Relaxed structures from a DFT study of Co at the coincidence interface of Mo(110) with β-Si3N4(0001)

They can include metastable forms and reference structures, such as a clean host or a free molecule. Learned potentials proposed many of the starting structures, and made any amorphous part.

A slab (CoMo89N64Si48, net moment 2.6 μB), relaxed in r2SCAN with the first 43 atoms held:
202
Lattice="0 7.7175 0 -13.6428 0 0 0 0 36.51" pbc="T T F"
N -2.222 1.028 15.489
N -11.529 1.501 15.456
N -6.637 1.457 15.515
Si -1.19 2.458 15.539
N -9.056 4.964 15.523
N -4.761 5.199 15.489
N -13.46 5.405 15.544
Si -8.401 1.648 15.637
Si -4.013 3.615 15.604
N -2.261 3.849 15.639
Si -1.586 5.47 15.646
Si -10.848 7.625 15.613
Si -7.99 6.339 15.655
N -9.079 0.025 15.752
Si -12.052 2.371 16.849
Si -2.784 0.249 16.934
Si -5.623 1.343 16.92
N -0.108 2.521 16.851
Si -5.175 6.053 16.932
N -4.514 7.683 16.855
N -8.998 2.539 17.006
N -4.45 2.666 16.996
N -11.335 4.028 17.02
Si -9.538 4.213 17.011
Si -12.49 5.491 16.966
N -6.906 6.341 17.044
N -11.491 6.929 17.059
N -2.11 6.243 17.164
Mo -10.009 7.399 18.808
Mo -0.08 2.378 18.908
Mo -10.734 2.497 18.911
Mo -8.019 2.453 18.875
Mo -2.741 2.455 18.899
Mo -0.84 5.131 18.929
Mo -3.559 5.167 18.913
Mo -12.633 7.645 18.93
Mo -7.268 7.608 18.887
Mo -5.392 2.706 18.978
Mo -6.336 5.132 18.998
Mo -1.684 7.586 19.049
Mo -4.545 7.692 19.109
Mo -11.815 4.852 19.179
Mo -9.018 5.067 19.243
N -2.411 3.795 6.497
N -9.098 0.028 6.713
N -1.872 0.231 6.81
N -11.558 1.437 6.895
N -6.64 1.445 6.904
N -9.15 4.946 6.907
N -4.888 5.223 6.892
Si -10.786 0.058 7.145
Si -8.218 1.483 7.145
Si -3.953 3.922 7.078
N -0.086 5.213 7.13
Si -8.269 6.264 7.15
Si -1.348 6.433 7.174
Si -0.992 3.717 7.252
N -4.593 0.026 8.236
Si -5.609 1.452 8.237
Si -12.1 2.282 8.239
Si -5.3 6.111 8.23
Si -2.848 0.13 8.27
N -0.218 2.623 8.312
N -4.47 2.808 8.322
N -11.401 3.898 8.256
Si -9.632 4.082 8.263
N -8.933 2.447 8.364
Si -12.441 5.277 8.379
N -7.088 6.366 8.372
N -11.387 6.698 8.35
N -2.233 6.223 8.601
N -2.277 1.004 9.723
Si -1.247 2.401 9.744
N -2.271 3.824 9.748
N -9.125 0.024 9.761
N -11.676 1.431 9.753
N -6.596 1.494 9.769
Si -8.353 1.64 9.827
Si -4.068 3.679 9.781
N -9.121 4.884 9.785
N -4.856 5.258 9.765
N -13.419 5.353 9.848
Si -8.071 6.301 9.833
Si -10.896 7.574 9.832
Si -1.565 5.426 9.913
N -4.567 0.004 11.195
Si -2.807 0.184 11.187
Si -5.607 1.429 11.199
Si -12.131 2.286 11.191
N -0.251 2.418 11.191
N -4.537 2.831 11.228
N -11.397 3.889 11.229
Si -9.633 4.071 11.231
Si -5.298 6.114 11.199
N -8.873 2.476 11.257
Si -12.431 5.311 11.273
N -7.071 6.307 11.255
N -2.059 6.304 11.318
N -11.371 6.725 11.268
N -2.283 1.023 12.634
N -11.609 1.448 12.632
Si -1.235 2.44 12.641
N -4.817 5.254 12.648
N -9.089 0.032 12.725
N -6.601 1.466 12.653
Si -8.361 1.639 12.706
Si -4.037 3.67 12.676
N -2.274 3.861 12.685
N -9.106 4.912 12.673
N -13.427 5.346 12.71
Si -1.56 5.468 12.746
Si -8.046 6.323 12.715
Si -10.847 7.578 12.707
Si -12.103 2.324 14.05
N -4.564 0 14.109
Si -2.805 0.191 14.077
Si -5.608 1.426 14.087
N -8.862 2.483 14.147
N -0.224 2.45 14.062
N -4.523 2.81 14.117
N -11.38 3.932 14.144
Si -9.604 4.088 14.126
Si -12.423 5.352 14.132
Si -5.284 6.102 14.091
N -7.044 6.314 14.151
N -2.078 6.306 14.178
N -11.357 6.758 14.162
Mo -11.741 1.156 21.087
Mo -9.004 1.202 21.111
Mo -1.758 3.777 21.106
Mo -13.569 6.318 21.148
Mo -6.295 1.241 21.182
Mo -3.561 1.246 21.162
Mo -0.847 1.195 21.209
Mo -12.667 3.71 21.195
Mo -7.189 3.771 21.234
Mo -4.473 3.813 21.182
Mo -10.84 6.348 21.191
Mo -2.661 6.338 21.179
Mo -8.094 6.414 21.23
Mo -5.404 6.359 21.188
Mo -9.902 3.726 21.252
Mo -13.573 2.464 23.394
Mo -10.838 2.47 23.404
Mo -8.107 2.476 23.415
Mo -5.374 2.491 23.406
Mo -2.662 2.501 23.409
Mo -11.76 5.055 23.41
Mo -9.028 5.064 23.43
Mo -6.299 5.058 23.417
Mo -3.565 5.067 23.4
Mo -0.835 5.051 23.394
Mo -12.654 7.619 23.406
Mo -9.937 7.632 23.407
Mo -7.202 7.644 23.398
Mo -4.471 7.641 23.406
Mo -1.748 7.631 23.391
Mo -11.754 1.195 25.627
Mo -9.019 1.201 25.636
Mo -6.293 1.205 25.63
Mo -3.565 1.201 25.623
Mo -0.835 1.202 25.623
Mo -12.657 3.77 25.634
Mo -9.928 3.768 25.628
Mo -7.196 3.777 25.637
Mo -1.746 3.77 25.625
Mo -13.575 6.343 25.631
Mo -10.841 6.347 25.642
Mo -2.659 6.347 25.627
Mo -5.388 6.35 25.63
Mo -4.49 3.789 25.653
Mo -8.097 6.337 25.657
Co -6.292 5.059 27.837
Mo -13.572 2.487 27.871
Mo -10.835 2.485 27.881
Mo -8.092 2.514 27.863
Mo -5.385 2.491 27.87
Mo -2.662 2.483 27.86
Mo -11.748 5.056 27.87
Mo -9.01 5.06 27.87
Mo -3.576 5.061 27.862
Mo -0.842 5.059 27.871
Mo -12.663 7.63 27.875
Mo -9.927 7.633 27.865
Mo -7.2 7.627 27.874
Mo -4.499 7.603 27.861
Mo -1.756 7.634 27.876
Mo -4.513 3.799 29.931
Mo -8.076 6.321 29.936
Mo -11.749 1.198 29.996
Mo -9.011 1.201 30.006
Mo -6.294 1.202 29.997
Mo -3.575 1.203 30.004
Mo -0.844 1.205 29.997
Mo -9.915 3.749 29.996
Mo -7.217 3.746 29.99
Mo -12.656 3.775 29.993
Mo -1.759 3.772 29.983
Mo -13.576 6.344 29.99
Mo -10.825 6.351 29.99
Mo -5.368 6.375 29.989
Mo -2.675 6.372 29.993

A slab (CoMo90N64Si48, net moment 1 μB), relaxed in r2SCAN with the first 43 atoms held:
203
Lattice="0 7.7175 0 -13.6428 0 0 0 0 36.51" pbc="T T F"
N -2.222 1.028 15.489
N -11.529 1.501 15.456
N -6.637 1.457 15.515
Si -1.19 2.458 15.539
N -9.056 4.964 15.523
N -4.761 5.199 15.489
N -13.46 5.405 15.544
Si -8.401 1.648 15.637
Si -4.013 3.615 15.604
N -2.261 3.849 15.639
Si -1.586 5.47 15.646
Si -10.848 7.625 15.613
Si -7.99 6.339 15.655
N -9.079 0.025 15.752
Si -12.052 2.371 16.849
Si -2.784 0.249 16.934
Si -5.623 1.343 16.92
N -0.108 2.521 16.851
Si -5.175 6.053 16.932
N -4.514 7.683 16.855
N -8.998 2.539 17.006
N -4.45 2.666 16.996
N -11.335 4.028 17.02
Si -9.538 4.213 17.011
Si -12.49 5.491 16.966
N -6.906 6.341 17.044
N -11.491 6.929 17.059
N -2.11 6.243 17.164
Mo -10.009 7.399 18.808
Mo -0.08 2.378 18.908
Mo -10.734 2.497 18.911
Mo -8.019 2.453 18.875
Mo -2.741 2.455 18.899
Mo -0.84 5.131 18.929
Mo -3.559 5.167 18.913
Mo -12.633 7.645 18.93
Mo -7.268 7.608 18.887
Mo -5.392 2.706 18.978
Mo -6.336 5.132 18.998
Mo -1.684 7.586 19.049
Mo -4.545 7.692 19.109
Mo -11.815 4.852 19.179
Mo -9.018 5.067 19.243
N -2.456 3.877 6.536
Co -7.194 3.766 6.561
N -9.052 0.055 6.741
N -1.894 0.243 6.806
N -11.565 1.425 6.887
N -5.181 4.986 6.941
Si -8.023 6.294 6.925
Si -8.313 1.679 6.992
N -6.646 1.828 6.962
N -8.822 4.807 6.978
Si -3.997 3.857 7.12
N -0.099 5.231 7.129
Si -10.715 0.092 7.163
Si -1.35 6.455 7.177
Si -1.018 3.747 7.28
Si -12.086 2.29 8.22
N -11.386 3.921 8.213
Si -5.368 6.078 8.249
N -4.623 7.709 8.16
Si -2.871 0.135 8.264
Si -5.62 1.453 8.27
N -0.22 2.637 8.302
Si -9.607 4.066 8.3
N -11.342 6.693 8.333
N -9.002 2.42 8.425
N -4.402 2.739 8.376
Si -12.425 5.299 8.363
N -7.078 6.451 8.403
N -2.255 6.225 8.594
N -2.282 1.001 9.718
N -11.69 1.431 9.743
Si -1.238 2.394 9.742
N -2.252 3.828 9.749
N -9.139 0.027 9.796
N -6.604 1.488 9.775
Si -8.378 1.628 9.827
Si -4.041 3.663 9.812
N -9.123 4.903 9.789
N -4.85 5.237 9.761
N -13.412 5.371 9.833
Si -8.078 6.328 9.812
Si -10.892 7.576 9.831
Si -1.558 5.438 9.908
Si -2.808 0.182 11.187
Si -5.613 1.422 11.204
Si -12.129 2.286 11.185
N -0.251 2.414 11.189
N -4.53 2.82 11.244
N -11.396 3.891 11.216
Si -9.627 4.075 11.232
Si -5.309 6.108 11.196
N -4.568 7.715 11.175
N -8.867 2.482 11.267
Si -12.429 5.315 11.266
N -7.074 6.306 11.252
N -2.057 6.304 11.314
N -11.378 6.73 11.267
N -2.284 1.021 12.632
N -11.608 1.451 12.629
Si -1.235 2.438 12.64
N -4.817 5.252 12.646
N -9.089 0.033 12.734
N -6.6 1.463 12.657
Si -8.363 1.641 12.709
Si -4.037 3.669 12.687
N -2.274 3.86 12.684
N -9.11 4.916 12.675
N -13.426 5.343 12.705
Si -1.557 5.467 12.745
Si -8.046 6.325 12.711
Si -10.845 7.579 12.705
Si -12.102 2.324 14.048
Si -2.804 0.19 14.077
Si -5.609 1.424 14.089
N -0.224 2.449 14.061
N -4.523 2.808 14.122
N -11.381 3.932 14.142
Si -9.604 4.089 14.126
Si -12.423 5.352 14.13
Si -5.287 6.101 14.091
N -4.563 7.716 14.104
N -8.861 2.485 14.151
N -7.044 6.314 14.151
N -2.077 6.305 14.176
N -11.36 6.76 14.161
Mo -11.741 1.157 21.085
Mo -9.004 1.202 21.11
Mo -1.758 3.776 21.105
Mo -13.568 6.318 21.148
Mo -6.294 1.241 21.184
Mo -3.562 1.245 21.162
Mo -0.847 1.193 21.208
Mo -12.668 3.71 21.193
Mo -7.189 3.77 21.232
Mo -4.474 3.814 21.184
Mo -10.841 6.347 21.191
Mo -2.661 6.339 21.179
Mo -8.093 6.414 21.231
Mo -5.404 6.361 21.187
Mo -9.902 3.726 21.252
Mo -13.573 2.465 23.394
Mo -10.839 2.469 23.404
Mo -8.106 2.48 23.422
Mo -5.372 2.493 23.407
Mo -2.655 2.499 23.402
Mo -11.758 5.055 23.41
Mo -9.029 5.064 23.431
Mo -6.299 5.059 23.419
Mo -3.564 5.067 23.401
Mo -0.835 5.051 23.394
Mo -12.654 7.619 23.406
Mo -9.943 7.637 23.399
Mo -7.205 7.643 23.4
Mo -4.472 7.64 23.413
Mo -1.747 7.632 23.392
Mo -11.753 1.196 25.629
Mo -9.022 1.201 25.642
Mo -6.293 1.206 25.641
Mo -3.561 1.204 25.629
Mo -0.835 1.201 25.624
Mo -12.66 3.77 25.632
Mo -9.934 3.771 25.634
Mo -7.201 3.775 25.643
Mo -4.472 3.778 25.641
Mo -1.744 3.772 25.627
Mo -13.573 6.344 25.63
Mo -10.842 6.347 25.643
Mo -2.652 6.346 25.633
Mo -8.115 6.351 25.645
Mo -5.382 6.355 25.639
Mo -13.571 2.486 27.871
Mo -10.843 2.489 27.879
Mo -8.116 2.488 27.879
Mo -5.381 2.487 27.878
Mo -2.653 2.486 27.873
Mo -11.753 5.059 27.874
Mo -9.022 5.063 27.883
Mo -6.293 5.06 27.88
Mo -3.564 5.059 27.875
Mo -0.836 5.059 27.875
Mo -12.663 7.633 27.875
Mo -9.936 7.633 27.878
Mo -7.203 7.635 27.881
Mo -4.475 7.631 27.877
Mo -1.747 7.632 27.874
Mo -11.756 1.202 30.003
Mo -9.025 1.204 30.006
Mo -6.293 1.2 30.003
Mo -3.561 1.203 30.005
Mo -0.837 1.203 30.003
Mo -12.66 3.775 30.005
Mo -9.936 3.773 30.005
Mo -7.201 3.775 30.004
Mo -4.469 3.775 30.003
Mo -1.742 3.775 29.999
Mo -13.572 6.346 30.002
Mo -10.843 6.349 30.007
Mo -8.116 6.345 30.005
Mo -5.383 6.347 30.004
Mo -2.654 6.349 30.001
